Relaxed structures: amorphous SiO2/HfO2 with an oxide layer of 50% Ac and 50% Ce

Each slab has the added oxide between SiO2 below and HfO2 above. Learned potentials melted, quenched and relaxed it. DFT then relaxed only its middle, for up to 12 steps.

A slab (Ac4Ce4Hf24O110Si24), relaxed in r2SCAN:
166
Lattice="10.5 0 0 0 10.5 0 0 0 30" pbc="T T F"
O 4.976 3.59 5.418
O 7.311 4.863 5.47
O 5.118 6.359 5.478
O 6.064 8.851 5.53
O 5.819 0.955 5.619
O 8.697 2.614 5.724
O 8.28 0.032 5.751
O 0.345 1.408 5.797
O 3.318 1.573 5.896
Si 5.746 4.946 5.934
O 3.46 8.271 6.133
Si 4.845 2.131 6.17
O 9.864 5.05 6.228
Si 5.002 7.804 6.208
Si 6.719 10.214 6.155
Si 9.296 1.217 6.3
Si 8.514 4.124 6.282
Si 1.825 1.175 6.474
O 1.703 10.051 6.48
O 1.164 7.209 6.685
Si 2.095 8.552 6.96
Si 0.31 5.913 7.259
O 5.679 4.941 7.567
O 5.481 2.404 7.68
O 1.847 2.175 7.762
O 7.958 3.794 7.778
O 5.318 7.782 7.808
O 6.62 9.999 7.792
O 9.252 0.925 7.93
O 1.253 4.799 7.992
Si 6.4 3.652 8.251
O 9.771 6.56 8.285
O 2.117 8.838 8.559
Si 1.799 3.466 8.741
Si 5.643 9.071 8.741
O 8.858 8.914 8.959
O 4.357 10.012 9.059
Si 9.108 10.498 9.242
O 3.177 3.777 9.569
Si 9.619 7.597 9.595
O 0.148 0.069 9.793
O 6.396 3.527 9.807
Si 1.325 9.458 9.846
O 0.643 3.211 9.874
O 6.318 8.582 10.077
O 7.96 0.466 10.285
O 0.529 8.084 10.269
Si 4.059 10.016 10.665
O 2.443 10.269 10.733
O 8.864 6.982 10.98
O 5.29 0.396 11.246
Si 3.456 3.837 11.189
Si 6.208 3.247 11.355
Si 0.77 3.698 11.407
O 1.146 5.314 11.459
O 4.054 8.599 11.529
Si 6.911 0.465 11.551
O 4.68 2.876 11.643
Ac 6.027 6.947 11.675
O 3.941 5.248 11.818
O 7.111 2.074 11.997
O 2.203 3.111 11.954
O 6.799 4.606 11.98
O 10.002 3.354 12.299
Si 9.171 7.209 12.658
O 1.953 7.556 12.816
O 7.269 10.047 12.787
Si 1.326 6.064 12.901
Si 3.385 8.298 13.018
O 9.705 8.65 12.98
O 10.236 6.131 13.345
O 7.823 6.687 13.438
Ce 8.293 3.924 13.486
O 4.432 7.246 13.643
O 3.225 9.8 13.67
O 2.015 5.229 14.115
Ce 4.331 4.83 14.238
O 6.003 3.77 14.356
Ac 8.891 10.199 14.507
O 8.695 2.204 14.591
Si 3.163 10.283 15.24
O 8.509 4.596 15.684
O 3.412 1.279 15.807
O 5.397 5.926 15.827
O 7.48 8.58 15.879
O 1.803 9.634 15.876
O 4.296 9.336 15.969
Ce 7.518 6.502 16.184
Ac 0.842 5.009 16.439
O 7.763 0.763 16.622
Hf 8.329 2.715 16.616
O 3.171 4.002 16.592
O 2.819 6.565 16.872
O 10.149 2.903 17.21
O 9.538 6.784 17.179
Hf 2.765 8.448 17.239
Ce 6.173 9.843 17.187
Hf 3.671 2.299 17.631
Hf 4.474 5.376 17.601
O 5.291 3.559 17.887
O 5.31 1.03 18.125
O 6.325 6.181 18.202
O 4.338 8.73 18.419
O 7.773 3.151 18.504
O 1.277 8.601 18.551
O 1.963 2.154 18.779
O 0.931 5.686 18.959
Hf 9.967 7.154 19.115
O 6.807 9.19 19.196
O 3.9 5.551 19.523
Hf 6.258 2.293 19.603
Ac 9.988 2.751 19.684
O 4.235 2.511 19.832
O 9.56 9.053 19.791
O 8.503 6.13 19.941
O 8.145 1.189 20.122
Hf 6.591 5.851 20.142
Hf 4.689 9.149 20.34
Hf 1.415 9.267 20.418
O 3.105 10.487 20.369
Hf 2.234 5.894 20.517
Hf 7.951 9.843 20.633
Hf 2.618 1.997 20.692
O 3.027 7.893 20.675
O 6.303 3.981 20.824
O 0.745 0.689 20.941
O 5.888 0.346 20.956
O 1.492 3.909 20.981
O 0.649 7.363 20.953
O 5.903 7.543 20.987
O 4.429 2.263 22.585
O 9.68 2.259 22.584
O 4.431 5.756 22.58
O 9.679 5.761 22.58
O 4.429 9.272 22.577
O 9.678 9.271 22.576
O 1.704 2.261 22.784
O 6.955 2.258 22.774
O 1.702 5.758 22.777
O 6.953 5.754 22.781
O 1.702 9.262 22.774
O 6.951 9.257 22.777
Hf 0.586 0.511 23.069
Hf 5.836 0.508 23.066
Hf 0.588 4.008 23.072
Hf 5.836 4.004 23.071
Hf 0.589 7.511 23.064
Hf 5.842 7.506 23.067
Hf 3.173 2.259 24.171
Hf 8.419 2.255 24.166
Hf 3.174 5.758 24.163
Hf 8.424 5.755 24.165
Hf 3.173 9.263 24.161
Hf 8.424 9.26 24.163
O 4.462 0.511 24.539
O 9.711 0.507 24.541
O 4.464 4.01 24.543
O 9.712 4.01 24.54
O 4.466 7.512 24.533
O 9.716 7.512 24.533
O 2.02 0.508 24.595
O 7.269 0.508 24.592
O 2.023 4.012 24.598
O 7.272 4.003 24.596
O 2.027 7.511 24.586
O 7.277 7.506 24.592

A slab (Ac4Ce4Hf24O110Si24), relaxed in r2SCAN:
166
Lattice="10.5 0 0 0 10.5 0 0 0 31" pbc="T T F"
O 4.485 0.013 5.343
O 4.401 7.62 5.405
O 4.502 2.638 5.889
Si 3.951 9.093 5.941
O 2.312 8.982 5.983
O 3.802 5.15 6.085
Si 5.057 1.201 6.339
O 6.688 1.162 6.504
O 2.048 3.235 6.717
Si 3.596 3.694 6.733
Si 4.222 6.594 6.686
O 0.42 6.954 7.119
Si 1.615 8.083 7.192
O 10.227 4.294 7.342
O 8.996 0.065 7.391
O 5.656 6.439 7.428
O 4.698 9.013 7.405
O 8.428 6.353 7.618
O 2.917 7.122 7.601
Si 7.608 0.792 7.82
Si 0.862 3.185 7.817
O 4.47 0.941 7.857
Si 9.959 5.845 7.858
O 0.477 1.61 8
O 0.916 9.347 7.993
Si 10.395 0.1 8.254
O 4.059 3.789 8.28
Si 6.963 6.134 8.32
O 6.933 4.547 8.611
Si 5.059 10.08 8.553
O 8.03 2.126 8.692
O 6.671 10.283 8.719
O 1.39 3.783 9.244
Si 7.189 3.27 9.529
O 10.185 5.718 9.482
Si 4.348 3.326 9.779
O 6.503 6.687 9.786
O 10.053 0.104 9.867
O 5.784 2.513 9.904
O 4.5 10.147 10.056
O 3.312 2.141 10.265
Si 0.413 4.496 10.298
O 4.547 4.726 10.547
O 1.961 10.178 10.482
Si 3.29 0.554 10.719
O 10.082 3.142 10.676
Si 5.288 6.213 10.859
O 7.737 3.77 10.991
O 4.207 7.362 11.07
Si 0.494 10.456 11.205
O 7.656 9.182 11.498
O 1.004 5.086 11.678
Si 8.95 2.995 11.812
Ce 6.445 0.357 11.992
O 10.28 9.277 12.097
O 0.917 1.129 12.244
O 3.725 0.62 12.262
O 8.31 1.62 12.278
O 5.938 5.984 12.314
Si 8.787 8.654 12.497
O 9.049 7.119 12.852
O 9.569 3.922 13.058
Si 0.617 4.615 13.202
Ac 4.324 7.777 13.441
O 5.711 9.932 13.429
Hf 2.461 1.662 13.489
O 1.752 3.522 13.645
Ac 7.439 5.439 13.977
O 2.015 8.54 14.016
O 8.493 9.304 14.036
O 0.638 5.757 14.316
O 6.494 7.624 14.516
O 4.172 2.049 14.609
Ce 0.277 8.015 14.639
O 5.111 5.282 15.119
O 1.612 1.15 15.155
Si 7.609 8.521 15.229
O 8.714 7.33 15.719
Si 5.016 1.654 15.97
O 6.651 1.916 15.995
O 10.12 10.101 16.024
Si 0.39 1.001 16.19
O 10.01 2.356 16.166
O 3.933 7.425 16.205
O 4.68 0.104 16.367
Ac 2.301 3.574 16.409
O 7.985 4.469 16.374
Si 4.872 6.067 16.478
O 7.095 9.266 16.543
O 0.789 8.026 16.949
O 4.374 2.581 17.134
Hf 8.18 2.573 17.075
O 6.158 6.609 17.334
O 1.085 5.294 17.531
O 3.815 5.326 17.521
Ce 8.346 6.163 17.632
Hf 2.335 6.929 17.633
O 1.112 0.842 17.663
Ce 5.149 9.109 17.738
Hf 10.357 9.526 18.026
O 8.925 0.801 18.264
O 3.14 8.558 18.427
O 9.377 4.48 18.707
O 9.094 8.081 18.704
O 7.348 2.917 18.924
O 1.994 3.056 18.965
O 3.955 0.555 19.488
Ac 4.781 3.178 19.513
O 1.179 9.672 19.531
O 6.783 9.781 19.539
Hf 2.038 1.051 19.623
Hf 0.806 4.766 19.562
O 1.871 6.562 19.626
Hf 8.043 1.036 20.046
O 7.256 6.327 19.967
O 4.748 8.176 20.148
Hf 8.01 8.276 20.41
Hf 8.135 4.302 20.464
Hf 2.553 8.326 20.58
O 6.199 1.447 20.886
O 3.87 5.079 20.935
O 9.058 2.532 21.043
O 9.792 5.412 20.967
O 9.017 10.032 21.014
Hf 5.327 10.094 21.121
O 1.226 3.807 21.325
O 6.386 4.067 21.339
Hf 5.193 6.51 21.302
O 1.267 1.049 21.491
O 3.84 2.441 21.735
O 1.024 8.177 21.732
O 6.507 8.475 21.861
O 3.475 10.003 21.875
O 8.987 7.632 22.067
O 3.65 7.4 22.351
Hf 0.118 2.454 22.526
Hf 2.838 4.166 22.562
Hf 5.51 2.448 22.883
Hf 10.278 6.021 22.916
Hf 10.15 9.361 22.867
O 6.162 6.182 22.996
O 6.294 0.371 23.068
O 1.75 5.742 23.212
Hf 2.653 0.651 23.447
O 9.843 4.075 23.494
Hf 7.515 7.694 23.529
O 9.801 0.907 23.59
O 1.901 2.579 23.62
O 4.535 4.203 23.722
O 7.323 2.782 23.785
O 1.368 9.706 23.751
O 0.281 7.617 23.999
Hf 2.372 7.775 24.003
O 8.457 9.373 24.146
O 8.579 6.116 24.235
O 4.369 1.393 24.271
Hf 8.091 1.032 24.706
Hf 5.176 5.916 24.745
O 3.489 9.507 24.703
Hf 5.409 9.958 24.685
Hf 8.215 4.159 24.92
O 5.974 7.986 24.855
O 3.422 6.647 25.247
O 6.561 4.917 25.719
O 8.814 2.503 25.824
O 6.649 0.339 25.875

A slab (Ac4Ce4Hf24O110Si24), relaxed in r2SCAN:
166
Lattice="10.5 0 0 0 10.5 0 0 0 30" pbc="T T F"
O 0.985 2.749 5.477
O 1.237 5.369 5.604
O 4.037 5.784 5.675
O 2.299 7.861 5.829
O 2.121 0.061 5.851
O 10.129 0.573 5.852
O 9.185 4.072 6.059
Si 1.067 1.28 6.186
O 7.373 2.01 6.239
Si 0.334 4.105 6.174
O 6.572 4.59 6.162
Si 2.515 6.272 6.152
O 6.233 7.219 6.223
O 8.583 8.67 6.156
Si 5.492 5.781 6.489
Si 7.741 3.559 6.69
Si 1.964 9.177 6.726
O 6.373 9.893 6.696
Si 9.562 9.841 6.764
Si 7.108 8.425 6.855
Si 7.122 0.737 7.254
O 0.416 9.106 7.276
O 8.574 0.166 7.781
O 1.441 1.63 7.755
O 0.587 4.054 7.775
O 2.531 6.176 7.769
O 5.068 5.57 8.049
O 2.905 9.26 8.052
O 7.752 3.458 8.346
O 3.155 3.699 8.319
O 7.347 8.009 8.415
O 6.284 1.317 8.51
Si 1.657 3.068 8.491
Si 3.575 5.255 8.604
Si 7.17 2.393 9.401
Si 3.593 9.316 9.52
O 4.926 8.372 9.585
Si 6.465 7.772 9.794
O 1.25 2.893 10.038
O 3.981 0.332 10.073
O 8.255 1.424 10.064
O 6.5 6.172 10.077
O 3.519 5.379 10.209
O 10.31 10.143 10.384
O 6.591 3.402 10.507
O 2.33 8.827 10.468
Si 9.228 0.666 11.068
O 3.73 2.871 11.097
Si 6.625 4.939 11.108
O 7.173 8.448 11.078
Si 1.185 9.727 11.163
Si 3.436 1.29 11.282
O 10.217 4.502 11.269
O 1.885 0.702 11.416
Si 0.516 3.129 11.47
Si 3.824 4.483 11.561
O 9.988 1.889 11.819
O 5.332 4.838 12.048
O 7.888 5.19 12.054
O 8.432 10.421 12.242
O 10.013 6.904 12.277
O 5.849 10.318 12.251
Si 9.462 5.383 12.408
Si 7.173 9.369 12.435
O 0.77 9.163 12.631
O 1.406 3.09 12.805
O 2.984 4.992 12.798
O 3.794 1.035 12.862
Si 0.303 7.75 13.439
Si 4.984 0.159 13.588
Ce 1.392 1.13 13.905
O 9.662 4.809 13.886
O 7.178 8.802 13.906
O 1.661 7.066 13.999
Ac 7.924 2.389 14.437
O 4.39 9.374 14.352
O 5.789 1.029 14.663
O 9.981 1.179 14.669
O 9.8 7.969 14.687
Ce 2.3 4.499 14.792
O 1.683 10.037 15.241
O 2.254 2.443 15.367
O 7.553 4.481 15.607
Ce 2.826 8.234 15.581
O 4.34 4.063 15.79
Ce 9.321 5.965 15.937
O 0.676 5.095 16.08
Ac 6.303 9.339 16.212
O 7.881 1.276 16.468
O 4.421 6.648 16.456
Ac 10.059 9.971 16.474
Hf 5.896 5.074 16.561
O 7.329 6.894 16.691
O 0.936 7.912 16.941
O 3.892 9.076 17.142
Ac 3.893 2.038 17.388
O 6.123 3.426 17.846
O 8.493 8.932 18.071
O 1.804 0.601 18.228
O 6 0.639 18.256
O 2.057 3.278 18.298
O 9.405 3.362 18.278
Hf 7.633 2.006 18.368
O 2.44 5.88 18.387
O 9.42 6.218 18.443
O 9.423 0.828 18.522
O 5.854 5.854 18.506
Hf 4.125 7.137 18.459
Hf 0.887 7.166 18.781
Hf 7.544 7.279 18.836
O 5.73 8.389 18.776
Hf 0.502 2.162 18.885
O 2.694 8.209 19.404
O 0.331 8.848 19.729
O 4.149 3.38 19.851
Hf 2.429 4.515 19.922
Hf 9.321 4.641 19.927
Hf 5.919 10.034 19.946
Hf 2.168 10.055 19.905
O 7.577 3.425 20.034
Hf 5.816 4.439 19.981
Hf 9.154 9.895 19.958
O 4.044 0.315 20.311
O 7.534 0.788 20.332
O 0.545 3.491 20.355
O 7.637 5.946 20.413
O 0.61 5.959 20.424
O 4.122 5.956 20.385
O 7.597 8.678 20.392
O 0.564 0.791 20.49
O 2.311 4.791 22.077
O 5.821 4.796 22.073
O 9.318 4.795 22.079
O 2.313 10.039 22.075
O 5.822 10.043 22.073
O 9.323 10.042 22.068
O 2.316 2.063 22.275
O 5.819 2.067 22.265
O 9.317 2.07 22.267
O 2.326 7.316 22.272
O 5.825 7.319 22.263
O 9.328 7.317 22.271
Hf 0.565 0.949 22.558
Hf 4.069 0.952 22.56
Hf 7.57 0.951 22.554
Hf 0.575 6.2 22.565
Hf 4.075 6.202 22.558
Hf 7.575 6.202 22.559
Hf 2.317 3.534 23.66
Hf 5.82 3.536 23.654
Hf 9.317 3.535 23.66
Hf 2.326 8.785 23.66
Hf 5.828 8.784 23.655
Hf 9.328 8.788 23.656
O 0.569 4.824 24.037
O 4.067 4.826 24.026
O 7.566 4.828 24.032
O 0.57 10.074 24.029
O 4.072 10.076 24.028
O 7.579 10.076 24.024
O 0.563 2.383 24.087
O 4.071 2.387 24.085
O 7.567 2.385 24.083
O 0.58 7.632 24.092
O 4.081 7.635 24.087
O 7.575 7.635 24.085

A slab (Ac4Ce4Hf24O110Si24), relaxed in r2SCAN:
166
Lattice="10.5 0 0 0 10.5 0 0 0 30" pbc="T T F"
O 5.09 1.649 5.386
O 2.459 2.173 5.402
O 3.092 10.142 5.369
O 7.808 2.2 5.651
O 2.63 7.328 5.676
Si 3.602 1.123 5.872
O 6.095 4.151 5.913
O 10.441 2.784 5.966
O 9.418 0.23 6.13
Si 6.279 2.517 6.103
O 2.141 4.635 6.059
O 0.182 6.115 6.122
Si 3.26 8.761 6.219
Si 1.507 3.139 6.298
Si 9.194 1.832 6.428
O 4.846 8.746 6.442
Si 1.749 6.162 6.452
O 8.343 5.433 6.559
O 9.32 8.074 6.686
Si 6.777 5.261 6.903
O 6.265 6.781 6.858
O 7.219 9.412 6.981
Si 9.443 6.507 7.057
Si 8.832 9.543 7.082
Si 6.088 8.315 7.349
O 3.617 1.126 7.502
O 6.202 2.205 7.702
O 2.619 8.9 7.697
O 1.699 2.822 7.893
O 8.988 1.961 8.052
O 1.749 6.509 8.059
O 6.53 4.688 8.403
Si 3.077 2.262 8.529
O 4.138 3.494 8.63
O 9.324 9.931 8.581
O 9.465 6.393 8.689
Si 5.746 3.326 8.78
Si 2.61 7.685 8.771
O 5.972 8.357 8.981
O 3.969 6.852 9.085
Si 9.334 0.919 9.229
O 0.308 1.269 9.676
O 2.852 1.512 9.949
Si 10.481 6.915 9.889
O 1.455 7.923 9.935
Si 5.059 7.64 10.114
O 6.16 2.663 10.195
O 8.317 1.095 10.471
O 0.476 5.53 10.506
O 9.568 7.975 10.708
Si 1.444 1.591 10.76
Si 6.888 1.529 11.094
O 4.26 8.765 11.066
O 5.843 6.753 11.169
O 5.954 0.231 11.278
O 1.326 3.127 11.25
Si 1.059 4.685 11.778
O 1.115 0.481 11.905
O 8.218 6.385 12.166
Si 4.989 9.832 12.219
O 6.208 4.505 12.253
Si 9.117 7.751 12.277
Ce 1.851 8.835 12.312
Si 6.642 6.052 12.426
O 7.213 2.162 12.571
O 2.158 5.529 12.562
O 3.654 0.197 12.687
O 10.359 4.399 12.828
O 0.108 7.611 12.943
O 8.382 8.951 13.031
O 4.668 2.515 13.251
Si 6.116 3.231 13.261
Ac 10.197 2.178 13.53
O 5.598 9.117 13.479
Si 3.53 1.467 13.819
O 2.084 2.142 13.891
O 6.4 6.439 13.972
O 2.434 8.386 14.065
O 6.57 3.651 14.727
Ac 0.777 5.905 14.684
Ce 7.338 8.449 14.988
O 8.833 6.809 15.142
O 9.374 4.19 15.243
O 3.88 0.898 15.288
Hf 7.575 5.222 15.541
O 10.152 1.598 15.841
Ac 3.587 8.999 16.282
O 6.025 9.522 16.353
O 1.245 3.912 16.587
O 2.096 6.889 16.58
O 6.659 6.603 16.725
O 8.548 9.58 16.696
O 1.481 10.048 16.898
Hf 9.814 3.379 16.996
Ac 3.028 2.418 17.118
Hf 10.129 0.177 17.171
O 7.776 4.07 17.258
O 8.831 1.817 18.17
Ce 6.891 9.929 18.294
O 3.545 0.385 18.385
Ce 1.295 6.499 18.427
O 10.166 4.811 18.465
O 5.341 4.623 18.588
O 5.335 8.245 18.557
O 0.675 1.195 18.711
O 5.92 1.51 18.653
Hf 6.46 6.487 18.712
O 0.141 8.67 18.659
Hf 6.991 3.22 18.952
O 2.754 8.203 19
O 7.879 7.857 19.204
Hf 1.8 9.992 19.185
O 3.311 2.836 19.597
O 7.649 5.189 19.728
O 2.607 5.578 19.737
O 8.474 10.294 19.865
Hf 4.431 1.234 20.167
Hf 9.716 1.452 20.188
Hf 9.452 8.5 20.237
Hf 4.196 4.563 20.255
Hf 9.49 4.698 20.337
Hf 4.308 8.45 20.294
O 8.315 2.911 20.423
O 5.265 6.555 20.613
O 10.42 6.6 20.613
O 5.651 9.99 20.621
O 3.096 10.149 20.73
O 5.596 3.015 20.771
O 0.305 3.119 20.767
O 0.352 10.1 20.779
O 4.372 1.313 22.394
O 9.623 1.318 22.382
O 4.368 4.808 22.396
O 9.618 4.813 22.383
O 4.37 8.304 22.396
O 9.62 8.315 22.384
O 1.652 1.312 22.578
O 6.901 1.31 22.588
O 1.648 4.817 22.58
O 6.895 4.808 22.596
O 1.65 8.315 22.58
O 6.898 8.31 22.591
Hf 0.535 3.064 22.862
Hf 5.784 3.058 22.883
Hf 0.534 6.565 22.864
Hf 5.784 6.559 22.882
Hf 0.535 10.065 22.864
Hf 5.787 10.06 22.878
Hf 3.118 1.311 23.975
Hf 8.376 1.311 23.973
Hf 3.117 4.812 23.977
Hf 8.375 4.809 23.975
Hf 3.117 8.311 23.977
Hf 8.374 8.311 23.974
O 9.671 3.064 24.34
O 9.67 6.562 24.341
O 4.413 10.06 24.345
O 9.669 10.066 24.339
O 1.971 3.063 24.391
O 4.414 3.058 24.355
O 7.228 3.058 24.408
O 1.971 6.565 24.396
O 4.415 6.556 24.355
O 7.229 6.562 24.404
O 1.97 10.063 24.399
O 7.228 10.062 24.404

A slab (Ac4Ce4Hf24O110Si24), relaxed in r2SCAN:
166
Lattice="10.5 0 0 0 10.5 0 0 0 29" pbc="T T F"
O 4.387 8.602 5.003
O 2.157 7.042 5.143
O 7.006 9.18 5.168
O 1.742 9.541 5.221
O 4.971 0.527 5.414
O 9.665 8.575 5.431
Si 2.89 8.423 5.579
Si 5.517 9.542 5.72
O 10.315 5.756 5.823
O 5.868 2.868 5.858
O 2.182 4.626 5.883
O 7.888 6.806 5.927
O 10.125 0.453 5.951
O 8.047 4.34 6.028
Si 8.16 8.385 6.002
Si 0.329 9.527 6.041
Si 1.388 6 6.121
O 3.144 2.26 6.166
Si 4.702 1.822 6.325
O 0.4 2.81 6.342
Si 8.85 5.644 6.492
Si 1.938 3.24 6.646
Si 7.188 3.207 6.75
Si 9.874 1.693 6.923
O 8.286 2.009 6.905
O 3.113 8.473 7.196
O 5.635 9.435 7.333
O 8.072 8.752 7.596
O 0.643 9.047 7.579
O 1.496 6.551 7.652
O 4.987 1.571 7.917
O 8.966 5.626 8.115
Si 1.843 8.073 8.12
O 1.97 3.516 8.231
O 6.578 3.609 8.219
O 10.328 1.296 8.408
Si 6.776 9.222 8.46
Si 5.461 2.691 9.039
O 7.098 10.454 9.428
O 6.297 8.051 9.468
O 4.146 3.461 9.601
Si 2.538 3.728 9.716
Si 8.732 5.423 9.681
O 2.17 8.15 9.687
O 1.654 0.194 9.85
Si 0.578 1.403 9.836
O 7.165 5.656 10.041
O 9.327 4.039 10.141
O 6.046 1.998 10.407
O 1.523 2.612 10.427
O 9.564 6.628 10.512
O 2.225 5.026 10.583
Si 6.227 6.861 10.551
Si 1.729 9.347 10.696
Si 6.469 0.489 10.818
O 4.716 6.415 10.836
O 9.937 1.232 10.949
O 0.229 8.995 11.197
O 5.272 10.114 11.457
Si 10.251 7.534 11.671
O 2.773 9.402 11.907
O 7.653 0.377 11.975
O 6.809 7.319 12.024
Ac 0.014 4.314 12.116
Si 9.047 1.218 12.27
Ce 3.188 6.266 12.29
O 0.995 6.729 12.295
Si 4.202 9.72 12.67
O 8.67 2.643 12.822
O 9.129 7.734 12.836
O 8.2 5.13 12.967
O 3.183 4.335 13.131
Si 7.87 6.661 13.057
O 0.963 2.51 13.399
O 4.546 8.319 13.397
O 9.823 0.424 13.5
O 4.133 0.511 13.645
Ce 3.067 2.433 14.247
Ce 7.647 9.493 14.238
Si 0.241 1.5 14.466
O 7.465 7.03 14.592
O 2.699 6.857 14.73
Ac 7.576 3.435 14.881
O 10.311 5.68 15.014
O 1.561 0.927 15.191
O 7.382 0.806 15.274
O 4.93 2.921 15.402
O 9.714 2.176 15.502
O 9.104 8.918 15.554
O 6.019 9.069 15.582
Ce 4.583 7.539 15.759
Hf 1.507 5.946 15.944
O 2.357 4.112 15.961
O 5.285 5.572 15.978
Hf 8.925 6.802 16.108
Ac 5.352 0.593 16.748
O 8.092 4.953 16.762
Hf 4.097 4.223 16.897
Ac 9.209 0.385 17.209
O 0.311 7.083 17.186
O 3.185 6.27 17.505
O 3.985 9.09 17.53
O 3.775 2.26 17.614
O 7.99 7.646 17.6
O 7.282 2.356 18.067
O 7.115 10.01 18.527
O 0.197 2.067 18.677
Hf 7.775 4.504 18.721
O 0.238 9.455 18.726
O 9.59 5.433 18.933
O 4.076 4.369 18.959
O 6.634 5.985 19.185
Hf 0.225 7.398 19.166
Hf 7.181 7.991 19.293
O 5.006 0.533 19.422
Hf 3.399 6.109 19.536
Hf 3.701 9.474 19.454
Hf 3.765 2.275 19.568
Hf 0.223 3.887 19.648
O 1.502 5.648 19.57
O 2.445 0.531 19.761
Hf 7.045 1.237 19.751
Hf 0.392 0.495 19.963
O 2.181 8.028 20.002
O 5.154 8.08 20.043
O 8.914 0.63 20.064
O 5.645 2.783 20.225
O 1.998 3.066 20.246
O 8.839 3.299 20.16
O 9 7.925 20.156
O 0.217 4.381 21.777
O 3.718 4.382 21.779
O 7.22 4.379 21.778
O 0.225 9.633 21.773
O 3.724 9.627 21.774
O 7.219 9.631 21.776
O 0.218 1.856 21.971
O 3.721 1.854 21.965
O 7.216 1.853 21.969
O 0.215 7.105 21.972
O 3.719 7.103 21.975
O 7.223 7.101 21.966
Hf 1.969 2.971 22.257
Hf 5.467 2.973 22.259
Hf 8.967 2.971 22.26
Hf 1.968 8.219 22.257
Hf 5.471 8.219 22.258
Hf 8.968 8.221 22.257
Hf 0.22 0.384 23.358
Hf 3.721 0.383 23.356
Hf 7.217 0.386 23.36
Hf 0.214 5.633 23.363
Hf 3.715 5.633 23.364
Hf 7.219 5.635 23.361
O 1.966 4.338 23.733
O 5.465 4.341 23.734
O 8.966 4.341 23.733
O 1.973 9.588 23.728
O 5.472 9.591 23.731
O 8.972 9.594 23.725
O 1.972 1.529 23.781
O 5.466 1.534 23.787
O 8.966 1.534 23.787
O 1.962 6.78 23.787
O 5.471 6.782 23.785
O 8.964 6.785 23.792
